Relaxed point defects in Zn3Mg2As2Te2 (P-421m)

Each is one defect in a periodic cell, named by the atoms that it adds and removes. Nearby atoms may have rearranged, and its site needn't be the most stable one. Unless it was free, the lattice is the bulk crystal's, which may come from another functional.

One Te vacancy (As16Mg16Te15Zn24), relaxed in r2SCAN+rVV10:
71
Lattice="11.941 0 0 11.941 11.941 0 23.882 0 12.7834" pbc="T T T"
Zn 2.997 0.039 0.001
Zn 9.006 0.05 0.008
Zn 2.973 2.931 0.022
Zn 8.994 5.982 0.001
Zn 11.886 5.958 0.022
Zn 20.877 8.94 0.016
Zn 17.895 11.922 0.016
As 7.401 4.414 1.425
As 13.415 4.459 1.41
As 16.504 7.549 1.404
As 13.37 10.387 1.425
As 4.528 1.486 1.512
As 10.521 1.565 1.479
As 10.441 7.513 1.512
As 19.398 10.442 1.464
Mg 14.959 6.004 2.933
Mg 8.99 0.034 3.036
Zn 17.934 2.974 3.004
Zn 12.021 3.065 2.977
Mg 20.876 5.93 3.048
Zn 17.957 9.001 2.98
Zn 23.87 8.978 3.004
Mg 26.827 11.92 3.048
Te 16.431 4.438 4.64
Te 25.335 7.475 4.64
Te 13.39 1.606 4.708
Te 19.375 1.559 4.696
Te 22.503 4.434 4.708
Te 19.344 7.52 4.665
Te 22.455 10.42 4.696
Te 28.416 10.388 4.665
Mg 17.872 0.036 6.434
Mg 29.787 6.002 6.404
Mg 26.899 8.891 6.404
Mg 32.874 8.916 6.434
Mg 23.858 0.073 6.458
Mg 20.97 2.961 6.458
Mg 26.794 3.134 6.481
Mg 24.031 5.897 6.481
Te 31.438 4.599 8.107
Te 37.437 10.542 8.107
Te 28.275 1.584 8.181
Te 28.045 7.148 8.216
Te 34.422 7.378 8.181
Te 31.366 10.469 8.182
Te 22.503 1.606 8.316
Zn 26.267 5.37 9.319
Mg 24.268 3.371 9.7
Mg 29.714 8.817 9.725
Zn 20.921 0.024 9.821
Zn 26.881 0.046 9.81
Mg 29.939 3.073 9.79
Zn 32.884 5.984 9.81
Mg 35.91 9.042 9.79
As 25.37 1.431 11.312
As 31.341 1.417 11.337
As 28.205 4.44 11.255
As 34.268 4.473 11.312
As 37.278 7.308 11.255
As 31.357 7.382 11.308
As 34.255 10.444 11.337
As 40.219 10.46 11.308
Zn 38.902 6.064 12.631
Zn 29.829 5.942 12.735
Zn 38.779 8.932 12.735
Zn 41.857 9.02 12.748
Zn 32.808 2.947 12.776
Zn 29.714 3.01 12.76
Zn 35.821 2.983 12.753
Zn 35.848 8.817 12.76
Zn 35.785 11.912 12.776
